Relaxed structures from a DFT study of OH adsorbed on α-cristobalite SiO2(101) with 2.4 OSiMe3 and 2.4 OH per nm²

They can include metastable forms and reference structures, such as a clean host or a free molecule. Learned potentials proposed many of the starting structures, and made any amorphous part.

A slab (C12H49O65Si36, net moment 1 μB), relaxed in r2SCAN+rVV10 with the first 40 atoms held:
162
Lattice="12.8567 0 0 -2.0524 12.6918 0 0 0 29" pbc="T T F"
H 7.08 2.814 5
H 3.353 5.987 5
H -0.375 9.16 5
H 8.755 12.333 5
H 1.73 0.184 5.474
H 10.859 3.357 5.474
H 7.132 6.53 5.474
H 3.405 9.703 5.474
O 5.86 1.102 6.332
O 2.133 4.275 6.332
O 11.262 7.448 6.332
O 7.535 10.621 6.332
Si 6.589 2.542 6.355
Si 2.862 5.715 6.355
Si -0.866 8.888 6.355
Si 8.264 12.061 6.355
Si 2.254 0.294 6.843
O 9.267 0.518 6.773
Si 11.383 3.467 6.843
O 5.539 3.691 6.773
Si 7.656 6.64 6.843
O 1.812 6.864 6.773
Si 3.929 9.813 6.843
O 10.941 10.037 6.773
O 0 2.816 6.898
O 9.129 5.989 6.898
O 5.402 9.162 6.898
O 1.675 12.335 6.898
Si 5.232 0.017 7.345
O 2.383 1.84 7.29
Si 1.505 3.19 7.345
O 11.512 5.013 7.29
Si 10.634 6.363 7.345
O 7.785 8.186 7.29
Si 6.907 9.536 7.345
O 4.058 11.358 7.29
O 7.806 2.577 7.414
O 4.078 5.75 7.414
O 0.351 8.923 7.414
O 9.48 12.096 7.414
Si 9.103 1.723 7.835
Si 5.376 4.891 7.847
Si 1.649 8.067 7.838
O 10.411 2.671 7.866
O 6.681 5.844 7.865
O 2.955 9.019 7.866
Si 10.778 11.236 7.853
O -0.773 12.19 7.866
O 5.282 0.652 8.828
O 1.53 3.805 8.847
O 10.68 6.999 8.829
O 6.919 10.133 8.857
O 8.878 1.125 9.31
O 5.176 4.289 9.33
O 1.438 7.472 9.319
O 10.586 10.65 9.347
O 9.536 5.111 10.218
O 2.061 11.451 10.202
Si 4.797 0.225 10.301
O 0.423 1.925 10.282
Si 1.086 3.397 10.347
Si 10.208 6.581 10.314
O 5.812 8.261 10.316
Si 6.469 9.733 10.361
O 11.059 0.571 10.697
O 3.607 6.921 10.744
Si 9.573 1.189 10.76
O 3.69 1.267 10.835
O 7.343 3.745 10.767
Si 5.841 4.336 10.803
Si 2.121 7.532 10.779
O 9.113 7.636 10.85
O -0.139 10.119 10.836
Si -1.647 10.704 10.84
O -0.008 4.436 10.928
O 5.377 10.787 10.928
O 6.039 0.256 11.325
Si 12.522 0.914 11.297
O 9.69 2.709 11.307
Si 8.844 4.086 11.265
O 11.469 6.615 11.317
Si 5.082 7.235 11.34
O 2.202 9.058 11.325
Si 1.379 10.441 11.265
O 2.35 3.444 11.352
O 5.925 5.85 11.363
O 7.726 9.788 11.373
O -1.56 12.222 11.396
O 8.661 0.316 11.752
Si 3.596 2.534 11.839
O 4.945 3.424 11.785
O 1.216 6.654 11.775
O 10.306 9.803 11.822
Si 5.268 12.111 11.848
Si -0.127 5.759 11.855
Si 8.973 8.886 11.872
O 12.451 1.529 12.795
O 8.901 4.684 12.771
O 1.508 11.068 12.774
H 12.085 2.41 12.913
O 5.066 7.773 12.853
H 1.191 11.964 12.937
H 8.392 5.476 12.968
H 4.507 8.513 13.173
O 3.372 1.967 13.327
O -0.326 5.361 13.399
O 8.75 8.328 13.354
O 5.08 11.773 13.414
H -0.024 8.443 13.534
H 7.609 2.235 13.553
H 2.977 10.302 13.666
H 11.128 8.145 13.879
H 5.972 1.787 14.028
O 3.595 9.685 14.117
H 6.314 9.77 14.128
H 3.808 4.921 14.222
H 6.689 6.162 14.206
C 7.016 1.776 14.347
C -0.723 8.064 14.287
H 7.873 11.89 14.345
H 9.888 0.955 14.372
H 0.903 3.545 14.439
H 2.186 6.764 14.634
Si 7.609 0.044 14.707
H 5.203 3.971 14.727
C 9.475 0.059 14.842
Si -0.243 6.33 14.762
Si 8.045 8.137 14.844
Si 3.162 2.603 14.858
C 4.153 4.178 14.945
H 0.821 1.893 15.05
H 8.186 5.631 15.023
C 7.405 6.394 15
C 1.345 2.845 15.149
C 6.66 9.348 15.07
H 7.111 2.416 15.229
H -0.655 8.731 15.15
C 1.497 6.422 15.411
H 5.797 8.875 15.543
H 10.46 5.459 15.611
H 6.989 10.168 15.708
H 1.866 5.474 15.798
H 9.801 0.05 15.885
H 3.376 0.358 15.875
H 4.1 4.636 15.935
H 6.855 6.314 15.942
C 11.484 5.504 15.988
H 9.734 9.49 16.028
H 4.868 1.279 16.091
C 3.782 1.351 16.083
H 11.819 4.476 16.149
H 3.674 11.869 16.051
H 1.17 3.226 16.159
H 1.536 7.154 16.223
H 10.131 7.776 16.186
C 9.312 8.491 16.161
C 4.736 12.042 16.224
H 5.174 11.091 16.522
H 11.474 6.009 16.956
H 6.886 0.047 17.061
H 3.461 1.629 17.09
H 8.818 8.469 17.137

A slab (C12H49O65Si36, net moment 1 μB), relaxed in r2SCAN+rVV10 with the first 40 atoms held:
162
Lattice="12.8567 0 0 -2.0524 12.6918 0 0 0 29" pbc="T T F"
H 7.08 2.814 5
H 3.353 5.987 5
H -0.375 9.16 5
H 8.755 12.333 5
H 1.73 0.184 5.474
H 10.859 3.357 5.474
H 7.132 6.53 5.474
H 3.405 9.703 5.474
O 5.86 1.102 6.332
O 2.133 4.275 6.332
O 11.262 7.448 6.332
O 7.535 10.621 6.332
Si 6.589 2.542 6.355
Si 2.862 5.715 6.355
Si -0.866 8.888 6.355
Si 8.264 12.061 6.355
Si 2.254 0.294 6.843
O 9.267 0.518 6.773
Si 11.383 3.467 6.843
O 5.539 3.691 6.773
Si 7.656 6.64 6.843
O 1.812 6.864 6.773
Si 3.929 9.813 6.843
O 10.941 10.037 6.773
O 0 2.816 6.898
O 9.129 5.989 6.898
O 5.402 9.162 6.898
O 1.675 12.335 6.898
Si 5.232 0.017 7.345
O 2.383 1.84 7.29
Si 1.505 3.19 7.345
O 11.512 5.013 7.29
Si 10.634 6.363 7.345
O 7.785 8.186 7.29
Si 6.907 9.536 7.345
O 4.058 11.358 7.29
O 7.806 2.577 7.414
O 4.078 5.75 7.414
O 0.351 8.923 7.414
O 9.48 12.096 7.414
Si 9.104 1.724 7.833
Si 5.376 4.891 7.845
Si 1.648 8.066 7.835
O 10.411 2.672 7.867
O 6.68 5.847 7.865
O 2.953 9.018 7.867
Si 10.781 11.234 7.857
O -0.775 12.193 7.864
O 5.265 0.634 8.836
O 1.525 3.814 8.843
O 10.685 7.016 8.821
O 6.915 10.152 8.85
O 8.883 1.131 9.312
O 5.186 4.279 9.324
O 1.432 7.445 9.305
O 10.62 10.638 9.352
O 9.55 5.129 10.202
Si 4.799 0.272 10.337
O 0.473 1.938 10.321
Si 10.216 6.599 10.305
O 5.773 8.311 10.308
O 2.06 11.501 10.317
Si 1.107 3.423 10.355
Si 6.461 9.767 10.355
O 11.092 0.598 10.661
Si 9.61 1.215 10.746
O 7.367 3.744 10.748
O 3.617 6.878 10.703
O 3.731 1.359 10.847
Si 5.873 4.357 10.785
Si 2.136 7.512 10.752
O 9.113 7.645 10.844
O -0.006 4.448 10.935
O -0.113 10.106 10.885
Si -1.618 10.699 10.852
O 5.392 10.837 10.938
Si 8.864 4.101 11.247
O 6.084 0.335 11.315
Si 12.547 0.917 11.303
O 9.725 2.734 11.292
O 2.379 3.522 11.342
O 5.992 5.889 11.291
O 11.478 6.637 11.307
Si 5.083 7.228 11.298
O 2.252 9.041 11.268
Si 1.411 10.423 11.33
O 7.725 9.803 11.359
O -1.556 12.219 11.395
O 8.711 0.35 11.763
O 4.973 3.505 11.811
O 1.228 6.664 11.772
O 10.309 9.803 11.823
Si 5.299 12.179 11.832
Si 3.62 2.616 11.857
Si -0.122 5.778 11.851
Si 8.969 8.9 11.858
O 12.425 1.513 12.807
O 8.909 4.705 12.753
O 5.038 7.725 12.828
O 1.531 11.053 12.824
H 12.092 2.409 12.914
H 8.41 5.508 12.929
H 4.432 8.434 13.126
O 8.711 8.341 13.339
O 3.387 2.107 13.355
O -0.336 5.404 13.401
O 5.106 11.84 13.411
H -0.076 8.466 13.462
H 7.644 2.311 13.567
H 1.637 10.457 13.574
H 4.041 10.502 13.82
H 11.093 8.199 13.875
H 5.992 1.872 14.005
O 3.503 9.683 13.978
H 6.348 9.849 14.087
H 9.941 0.72 14.195
H 6.702 6.125 14.228
C 7.029 1.854 14.346
H 3.821 5.027 14.304
C -0.746 8.116 14.253
H 0.883 3.614 14.447
H 2.162 6.832 14.643
Si 7.597 0.124 14.72
H 5.193 4.059 14.833
Si -0.266 6.386 14.75
Si 7.993 8.147 14.818
C 9.445 0.106 14.949
Si 3.151 2.698 14.885
H 7.817 11.795 14.889
H 0.824 1.956 15.043
C 4.139 4.273 15.028
H 8.226 5.648 15.022
C 7.423 6.386 15.008
C 6.527 9.284 15.001
H -0.644 8.803 15.098
H 7.109 2.491 15.231
C 1.327 2.918 15.159
H 5.624 8.713 15.229
C 1.468 6.489 15.415
H 10.427 5.545 15.597
H 3.395 0.438 15.838
H 1.835 5.543 15.806
H 6.703 9.992 15.811
H 9.702 0.516 15.931
H 4.067 4.718 16.023
C 11.447 5.59 15.982
H 6.889 6.299 15.959
H 9.598 9.619 15.983
H 3.591 11.959 15.975
C 3.765 1.432 16.1
H 4.853 1.393 16.137
C 9.23 8.601 16.134
H 1.128 3.286 16.169
H 11.773 4.564 16.167
H 1.496 7.222 16.227
H 10.089 7.932 16.157
C 4.653 12.093 16.186
H 5.058 11.125 16.477
H 11.433 6.115 16.939
H 6.786 0.069 17.047
H 3.406 1.667 17.105
H 8.747 8.563 17.114

A slab (C12H49O65Si36, net moment 1 μB), relaxed in r2SCAN+rVV10 with the first 40 atoms held:
162
Lattice="12.8567 0 0 -2.0524 12.6918 0 0 0 29" pbc="T T F"
H 7.08 2.814 5
H 3.353 5.987 5
H -0.375 9.16 5
H 8.755 12.333 5
H 1.73 0.184 5.474
H 10.859 3.357 5.474
H 7.132 6.53 5.474
H 3.405 9.703 5.474
O 5.86 1.102 6.332
O 2.133 4.275 6.332
O 11.262 7.448 6.332
O 7.535 10.621 6.332
Si 6.589 2.542 6.355
Si 2.862 5.715 6.355
Si -0.866 8.888 6.355
Si 8.264 12.061 6.355
Si 2.254 0.294 6.843
O 9.267 0.518 6.773
Si 11.383 3.467 6.843
O 5.539 3.691 6.773
Si 7.656 6.64 6.843
O 1.812 6.864 6.773
Si 3.929 9.813 6.843
O 10.941 10.037 6.773
O 0 2.816 6.898
O 9.129 5.989 6.898
O 5.402 9.162 6.898
O 1.675 12.335 6.898
Si 5.232 0.017 7.345
O 2.383 1.84 7.29
Si 1.505 3.19 7.345
O 11.512 5.013 7.29
Si 10.634 6.363 7.345
O 7.785 8.186 7.29
Si 6.907 9.536 7.345
O 4.058 11.358 7.29
O 7.806 2.577 7.414
O 4.078 5.75 7.414
O 0.351 8.923 7.414
O 9.48 12.096 7.414
Si 9.104 1.724 7.833
Si 5.376 4.892 7.845
Si 1.648 8.065 7.836
O 10.411 2.672 7.867
O 6.681 5.846 7.866
O 2.954 9.017 7.866
Si 10.779 11.235 7.855
O -0.775 12.191 7.865
O 5.276 0.632 8.838
O 1.526 3.812 8.844
O 10.684 7.02 8.819
O 6.923 10.138 8.857
O 8.887 1.132 9.314
O 5.182 4.29 9.328
O 1.44 7.433 9.301
O 10.591 10.644 9.347
O 9.561 5.119 10.189
Si 4.801 0.252 10.335
O 0.477 1.934 10.322
Si 10.22 6.593 10.3
O 5.789 8.295 10.327
O 2.064 11.485 10.291
Si 1.113 3.417 10.356
Si 6.477 9.75 10.364
O 11.093 0.602 10.674
O 7.369 3.75 10.732
O 3.62 6.879 10.721
Si 2.14 7.518 10.75
Si 9.61 1.214 10.75
O 3.736 1.342 10.848
Si 5.873 4.356 10.787
O -0.118 10.107 10.809
Si -1.619 10.695 10.833
O 0.002 4.442 10.941
O 9.112 7.627 10.851
O 5.405 10.819 10.941
Si 8.864 4.102 11.238
O 2.254 9.049 11.245
O 6.078 0.302 11.33
Si 12.554 0.912 11.308
O 9.715 2.732 11.302
O 2.388 3.51 11.341
O 5.985 5.88 11.322
O 11.482 6.632 11.301
Si 5.084 7.225 11.32
Si 1.388 10.421 11.312
O 7.737 9.786 11.375
O -1.558 12.21 11.392
O 8.707 0.345 11.763
O 4.984 3.486 11.807
Si -0.116 5.779 11.845
O 1.231 6.667 11.77
O 10.328 9.789 11.813
Si 5.306 12.159 11.833
Si 3.628 2.602 11.854
Si 8.99 8.887 11.863
O 8.9 4.72 12.738
O 12.444 1.511 12.813
O 1.398 10.987 12.822
H 12.132 2.415 12.918
H 8.431 5.546 12.891
O 5.038 7.731 12.852
H 4.428 8.43 13.153
O 3.402 2.102 13.356
O -0.335 5.413 13.399
O 8.763 8.33 13.35
H 2.026 10.535 13.415
O 5.139 11.807 13.417
H 0.072 8.502 13.469
H 7.72 2.296 13.59
H 11.238 8.211 13.869
H 4.122 10.472 13.91
H 6.063 1.851 14.003
O 3.502 9.724 14.062
H 10.009 0.652 14.174
H 6.405 9.792 14.223
H 3.91 5.007 14.314
C -0.6 8.137 14.25
C 7.096 1.828 14.355
H 6.854 6.086 14.408
H 0.963 3.668 14.452
H 2.409 6.87 14.584
Si 7.66 0.094 14.713
Si -0.128 6.402 14.729
H 5.271 4.023 14.84
C 9.507 0.047 14.931
Si 3.197 2.694 14.888
Si 8.145 8.14 14.87
H 7.859 11.728 14.868
C 4.22 4.247 15.035
H 8.457 5.645 15.038
H 3.554 9.536 15.004
H 0.842 2.035 15.112
C 7.641 6.365 15.116
H -0.506 8.822 15.096
C 6.64 9.213 15.115
C 1.388 2.979 15.184
C 1.644 6.448 15.233
H 7.166 2.453 15.25
H 5.775 8.588 15.345
H 3.418 0.418 15.799
H 10.632 5.636 15.783
H 9.779 0.452 15.911
H 9.771 9.677 15.918
H 6.804 9.903 15.943
H 4.149 4.687 16.033
H 3.653 11.975 16.009
C 3.794 1.403 16.086
H 4.882 1.358 16.126
C 11.684 5.658 16.074
H 7.21 6.262 16.116
H 10.292 8.007 16.147
C 9.422 8.66 16.12
H 1.226 3.398 16.18
H 2.018 6.092 16.188
C 4.725 12.068 16.192
H 11.995 4.628 16.26
H 5.117 11.087 16.463
H 11.768 6.213 17.011
H 6.899 0.028 17.061
H 3.433 1.619 17.095
H 8.969 8.657 17.116

A slab (C12H49O65Si36, net moment 1 μB), relaxed in r2SCAN+rVV10 with the first 40 atoms held:
162
Lattice="12.8567 0 0 -2.0524 12.6918 0 0 0 29" pbc="T T F"
H 7.08 2.814 5
H 3.353 5.987 5
H -0.375 9.16 5
H 8.755 12.333 5
H 1.73 0.184 5.474
H 10.859 3.357 5.474
H 7.132 6.53 5.474
H 3.405 9.703 5.474
O 5.86 1.102 6.332
O 2.133 4.275 6.332
O 11.262 7.448 6.332
O 7.535 10.621 6.332
Si 6.589 2.542 6.355
Si 2.862 5.715 6.355
Si -0.866 8.888 6.355
Si 8.264 12.061 6.355
Si 2.254 0.294 6.843
O 9.267 0.518 6.773
Si 11.383 3.467 6.843
O 5.539 3.691 6.773
Si 7.656 6.64 6.843
O 1.812 6.864 6.773
Si 3.929 9.813 6.843
O 10.941 10.037 6.773
O 0 2.816 6.898
O 9.129 5.989 6.898
O 5.402 9.162 6.898
O 1.675 12.335 6.898
Si 5.232 0.017 7.345
O 2.383 1.84 7.29
Si 1.505 3.19 7.345
O 11.512 5.013 7.29
Si 10.634 6.363 7.345
O 7.785 8.186 7.29
Si 6.907 9.536 7.345
O 4.058 11.358 7.29
O 7.806 2.577 7.414
O 4.078 5.75 7.414
O 0.351 8.923 7.414
O 9.48 12.096 7.414
Si 9.103 1.72 7.848
Si 5.376 4.891 7.848
Si 1.649 8.069 7.837
O 10.41 2.672 7.865
O 6.68 5.845 7.867
O 2.957 9.016 7.867
Si 10.779 11.238 7.854
O -0.773 12.191 7.864
O 5.29 0.661 8.814
O 1.54 3.814 8.84
O 10.664 6.977 8.84
O 6.928 10.139 8.85
O 8.891 1.147 9.339
O 5.16 4.306 9.336
O 1.421 7.486 9.32
O 10.592 10.663 9.353
O 0.265 2.009 10.233
O 1.938 11.538 10.2
Si 4.703 0.3 10.264
Si 0.995 3.45 10.315
O 9.388 5.196 10.285
Si 10.124 6.637 10.322
O 5.695 8.366 10.324
Si 6.395 9.827 10.345
O 3.614 1.418 10.665
Si 9.49 1.243 10.837
Si 5.755 4.386 10.837
O -0.079 4.556 10.801
O 3.522 6.941 10.825
Si 2.049 7.598 10.8
O 9.069 7.767 10.785
O 5.32 10.945 10.791
O 10.974 0.616 10.883
O 7.244 3.775 10.879
O -0.193 10.161 10.947
Si -1.684 10.774 10.862
O 5.898 0.345 11.338
Si 12.482 0.995 11.327
O 9.603 2.777 11.349
Si 8.747 4.146 11.345
Si 5.014 7.304 11.325
O 2.166 9.131 11.303
Si 1.34 10.517 11.31
O 2.193 3.466 11.399
O 5.856 5.922 11.354
O 11.348 6.654 11.377
O 7.615 9.851 11.407
O -1.583 12.311 11.359
O 8.529 0.392 11.806
Si 3.488 2.575 11.789
O 4.783 3.544 11.809
Si -0.208 5.803 11.822
O 1.099 6.756 11.788
O 10.209 9.93 11.842
Si 5.137 12.194 11.817
Si 8.903 8.977 11.852
O 12.582 1.636 12.812
O 5.019 8.002 12.793
O 1.546 11.161 12.796
O 8.829 4.754 12.851
H 1.225 12.059 12.945
H 12.288 2.541 12.955
H 8.524 5.657 12.984
O 3.299 1.847 13.207
O -0.352 5.277 13.339
O 8.713 8.344 13.317
O 4.894 11.697 13.345
H 4.712 7.498 13.549
H 3.983 11.449 13.543
H 0.061 8.384 13.677
H 10.161 1.711 13.96
H 11.21 8.047 13.965
H 6.626 6.359 14.15
H 7.766 12.681 14.064
O 6.992 1.605 14.183
H 6.065 9.746 14.207
H 2.236 6.446 14.414
C -0.645 7.943 14.385
C 9.829 0.919 14.633
H 4.059 4.495 14.62
Si -0.179 6.175 14.739
Si 3.331 2.138 14.842
H 1.119 3.236 14.793
H 5.434 3.394 14.769
Si 8.013 8.33 14.822
C 7.189 6.668 15.034
C 6.811 9.724 15
H 7.324 10.688 14.998
C 4.431 3.611 15.143
H 0.971 1.546 15.248
H 8.584 3.778 15.223
H 5.008 0.397 15.253
Si 8.158 1.354 15.325
H 7.916 5.882 15.251
C 1.61 6.165 15.266
H -0.602 8.54 15.3
H 10.57 0.826 15.432
C 1.577 2.443 15.388
H 1.316 12.422 15.425
C 4.003 0.596 15.632
H 1.95 5.198 15.635
H 10.545 5.335 15.65
H 6.493 6.691 15.878
C 8.272 3.106 16.022
C 11.583 5.344 15.991
H 9.895 9.447 15.984
H 6.291 9.637 15.959
H 11.892 4.305 16.128
H 1.773 6.904 16.056
C 9.326 8.526 16.128
H 4.499 3.857 16.206
H 10.028 7.694 16.153
H 5.28 11.891 16.192
H 1.528 2.733 16.442
H 7.329 3.45 16.445
C 7.614 0.151 16.644
H 4.067 0.702 16.718
H 9.039 3.093 16.803
H 11.62 5.837 16.965
H 8.842 8.584 17.107
H 6.756 0.533 17.2
H 6.373 12.651 17.351

A slab (C12H49O65Si36, net moment 1 μB), relaxed in r2SCAN+rVV10 with the first 40 atoms held:
162
Lattice="12.8567 0 0 -2.0524 12.6918 0 0 0 29" pbc="T T F"
H 7.08 2.81 5
H 3.35 5.99 5
H -0.38 9.16 5
H 8.76 12.33 5
H 1.73 0.18 5.47
H 10.86 3.36 5.47
H 7.13 6.53 5.47
H 3.4 9.7 5.47
O 5.86 1.1 6.33
O 2.13 4.28 6.33
O 11.26 7.45 6.33
O 7.54 10.62 6.33
Si 6.59 2.54 6.36
Si 2.86 5.72 6.36
Si -0.87 8.89 6.36
Si 8.26 12.06 6.36
Si 2.25 0.29 6.84
O 9.27 0.52 6.77
Si 11.38 3.47 6.84
O 5.54 3.69 6.77
Si 7.66 6.64 6.84
O 1.81 6.86 6.77
Si 3.93 9.81 6.84
O 10.94 10.04 6.77
O 0 2.82 6.9
O 9.13 5.99 6.9
O 5.4 9.16 6.9
O 1.68 12.34 6.9
Si 5.23 0.02 7.34
O 2.38 1.84 7.29
Si 1.5 3.19 7.34
O 11.51 5.01 7.29
Si 10.63 6.36 7.34
O 7.78 8.19 7.29
Si 6.91 9.54 7.34
O 4.06 11.36 7.29
O 7.81 2.58 7.41
O 4.08 5.75 7.41
O 0.35 8.92 7.41
O 9.48 12.1 7.41
Si 9.105 1.723 7.833
Si 5.378 4.891 7.842
Si 1.649 8.064 7.834
O 10.411 2.672 7.864
O 6.684 5.843 7.861
O 2.952 9.017 7.862
Si 10.775 11.237 7.853
O -0.774 12.187 7.864
O 5.282 0.655 8.825
O 1.525 3.805 8.845
O 10.666 7.012 8.817
O 6.928 10.142 8.847
O 8.883 1.124 9.308
O 5.178 4.286 9.323
O 1.448 7.454 9.311
O 10.588 10.652 9.348
O 9.523 5.139 10.217
O 2.04 11.495 10.234
Si 4.798 0.259 10.308
O 0.418 1.949 10.31
Si 10.19 6.61 10.303
O 5.791 8.297 10.322
Si 1.084 3.42 10.351
Si 6.461 9.764 10.352
O 11.061 0.579 10.705
Si 9.577 1.205 10.759
O 3.703 1.321 10.831
O 7.347 3.742 10.758
Si 5.853 4.356 10.79
O 3.61 6.917 10.768
Si 2.129 7.542 10.77
O 9.1 7.665 10.846
O -0.141 10.122 10.846
Si -1.646 10.712 10.842
O -0.009 4.47 10.923
O 5.38 10.843 10.881
O 6.039 0.294 11.334
Si 12.522 0.921 11.311
O 9.709 2.732 11.284
Si 8.845 4.097 11.256
O 5.962 5.878 11.317
O 11.461 6.655 11.294
Si 5.092 7.247 11.344
O 2.216 9.076 11.279
Si 1.379 10.452 11.275
O 2.347 3.481 11.358
O 7.715 9.819 11.369
O -1.554 12.233 11.39
O 8.657 0.356 11.764
Si 3.603 2.58 11.84
O 4.945 3.478 11.794
Si -0.14 5.799 11.835
O 1.208 6.69 11.779
O 10.297 9.822 11.826
Si 5.27 12.138 11.842
Si 8.956 8.915 11.871
O 12.446 1.515 12.819
O 8.897 4.684 12.766
O 1.506 11.017 12.806
H 12.06 2.387 12.946
O 5.095 7.76 12.862
H 8.394 5.48 12.962
H 1.218 11.916 12.996
O 3.386 2.022 13.335
H 4.402 8.331 13.273
O -0.367 5.428 13.387
O 8.721 8.357 13.353
H -0.018 8.518 13.442
O 5.09 11.744 13.388
H 7.63 2.197 13.689
H 2.794 9.878 13.818
H 11.168 8.226 13.916
H 5.954 1.767 14.027
H 4.066 4.903 14.131
O 3.225 9.114 14.234
H 9.847 0.586 14.29
H 0.974 3.693 14.319
C -0.654 8.155 14.253
H 6.304 9.806 14.254
C 6.971 1.717 14.418
H 6.826 6.088 14.365
H 2.504 8.503 14.437
H 2.402 6.254 14.483
Si -0.176 6.413 14.716
Si 5.454 12.652 14.743
Si 3.178 2.688 14.85
H 5.303 3.94 14.917
Si 8.073 8.159 14.867
C 4.247 4.212 14.958
H 8.419 5.662 15.043
H 7.746 11.679 15.028
C 7.295 12.67 15.047
H 0.799 2.12 15.098
C 1.376 3.047 15.1
C 7.593 6.373 15.092
H -0.527 8.835 15.099
C 6.568 9.213 15.129
C 1.604 6.444 15.195
H 7.016 2.315 15.333
H 5.697 8.598 15.362
H 10.584 5.683 15.784
H 3.221 0.462 15.926
H 4.072 4.755 15.89
H 9.695 9.687 15.937
H 3.432 11.834 15.888
H 9.563 0.425 16.023
H 6.734 9.892 15.966
H 4.775 1.276 16.134
C 3.698 1.428 16.112
H 1.226 3.545 16.062
C 11.638 5.682 16.067
H 7.134 6.266 16.08
H 10.226 8.018 16.148
C 9.353 8.666 16.125
C 4.493 11.886 16.14
H 11.932 4.646 16.249
H 1.951 6.659 16.203
H 4.823 10.867 16.337
H 11.74 6.234 17.004
H 3.387 1.755 17.108
H 8.897 8.649 17.119
H 4.592 12.468 17.06

A slab (C12H49O65Si36, net moment 1 μB), relaxed in r2SCAN+rVV10 with the first 40 atoms held:
162
Lattice="12.8567 0 0 -2.0524 12.6918 0 0 0 29" pbc="T T F"
H 7.08 2.814 5
H 3.353 5.987 5
H -0.375 9.16 5
H 8.755 12.333 5
H 1.73 0.184 5.474
H 10.859 3.357 5.474
H 7.132 6.53 5.474
H 3.405 9.703 5.474
O 5.86 1.102 6.332
O 2.133 4.275 6.332
O 11.262 7.448 6.332
O 7.535 10.621 6.332
Si 6.589 2.542 6.355
Si 2.862 5.715 6.355
Si -0.866 8.888 6.355
Si 8.264 12.061 6.355
Si 2.254 0.294 6.843
O 9.267 0.518 6.773
Si 11.383 3.467 6.843
O 5.539 3.691 6.773
Si 7.656 6.64 6.843
O 1.812 6.864 6.773
Si 3.929 9.813 6.843
O 10.941 10.037 6.773
O 0 2.816 6.898
O 9.129 5.989 6.898
O 5.402 9.162 6.898
O 1.675 12.335 6.898
Si 5.232 0.017 7.345
O 2.383 1.84 7.29
Si 1.505 3.19 7.345
O 11.512 5.013 7.29
Si 10.634 6.363 7.345
O 7.785 8.186 7.29
Si 6.907 9.536 7.345
O 4.058 11.358 7.29
O 7.806 2.577 7.414
O 4.078 5.75 7.414
O 0.351 8.923 7.414
O 9.48 12.096 7.414
Si 9.104 1.724 7.832
Si 5.376 4.89 7.848
Si 1.65 8.067 7.837
O 10.411 2.672 7.866
O 6.681 5.844 7.866
O 2.954 9.02 7.867
Si 10.778 11.236 7.856
O -0.773 12.19 7.865
O 5.295 0.646 8.828
O 1.534 3.807 8.845
O 10.67 7.004 8.829
O 6.92 10.134 8.853
O 8.875 1.127 9.306
O 5.173 4.287 9.332
O 1.442 7.465 9.316
O 10.588 10.657 9.354
O 9.472 5.158 10.219
O 2.01 11.506 10.232
Si 4.777 0.266 10.302
O 0.389 1.956 10.287
Si 1.063 3.423 10.342
Si 10.17 6.615 10.313
O 5.76 8.311 10.338
Si 6.44 9.773 10.357
O 11.038 0.583 10.72
Si 9.559 1.22 10.76
O 3.687 1.356 10.772
O 7.317 3.741 10.798
Si 5.826 4.362 10.81
O 3.584 6.926 10.794
Si 2.103 7.552 10.783
O 9.092 7.693 10.839
O -0.032 4.483 10.885
O -0.161 10.133 10.878
Si -1.664 10.727 10.855
O 5.362 10.864 10.873
Si 12.503 0.938 11.306
O 9.696 2.749 11.275
Si 8.821 4.108 11.268
O 5.939 5.889 11.326
O 11.421 6.633 11.332
O 2.192 9.086 11.298
Si 1.362 10.468 11.289
O 5.996 0.296 11.355
O 2.306 3.479 11.373
Si 5.068 7.257 11.36
O 7.688 9.83 11.381
O -1.571 12.252 11.395
O 8.623 0.386 11.76
Si 3.572 2.577 11.827
O 4.902 3.497 11.813
Si -0.16 5.783 11.839
O 1.17 6.702 11.781
O 10.27 9.848 11.841
Si 5.245 12.155 11.839
Si 8.936 8.929 11.878
O 12.436 1.556 12.805
O 8.901 4.69 12.778
O 1.508 11.054 12.81
H 12.076 2.441 12.918
O 5.081 7.766 12.88
H 8.394 5.48 12.992
H 1.249 11.965 12.987
O 3.355 1.944 13.287
H 4.412 8.364 13.285
O -0.345 5.35 13.38
O 8.696 8.363 13.356
O 5.089 11.764 13.392
H 0.034 8.448 13.522
H 7.882 2.242 13.789
H 2.897 10.02 13.815
H 11.202 8.159 13.911
H 6.193 1.811 14.063
H 10.02 0.641 14.21
O 3.248 9.221 14.24
H 6.231 9.755 14.218
H 6.756 6.109 14.3
C -0.639 8.062 14.294
H 2.266 6.472 14.445
H 2.471 8.666 14.371
C 7.201 1.732 14.474
H 7.896 11.592 14.479
H 0.989 3.465 14.561
H 3.969 4.681 14.557
Si -0.186 6.309 14.737
Si 5.643 12.637 14.705
C 7.509 12.553 14.821
Si 3.18 2.356 14.889
Si 8.028 8.158 14.863
H 8.319 5.657 15.035
H 0.787 1.793 15.072
H 5.292 3.643 15.069
C 7.502 6.38 15.055
C 6.551 9.252 15.129
C 1.383 2.694 15.226
C 4.234 3.856 15.223
H -0.55 8.719 15.165
C 1.595 6.317 15.295
H 7.223 2.274 15.423
H 5.698 8.665 15.475
H 3.085 0.009 15.641
H 4.754 0.588 15.669
H 10.531 5.532 15.697
H 1.891 5.383 15.771
H 9.894 0.006 15.853
C 3.718 0.872 15.869
H 6.758 10.012 15.884
C 11.572 5.544 16.024
H 7.006 6.275 16.025
H 1.766 7.119 16.019
H 9.705 9.605 15.959
H 10.164 7.909 16.144
C 9.32 8.597 16.132
H 4.209 11.002 16.099
H 4.107 4.209 16.25
H 11.876 4.508 16.198
C 4.813 11.9 16.167
H 1.242 3.027 16.258
H 3.631 1.06 16.943
H 11.624 6.074 16.978
H 8.862 8.585 17.125
H 4.908 12.314 17.167
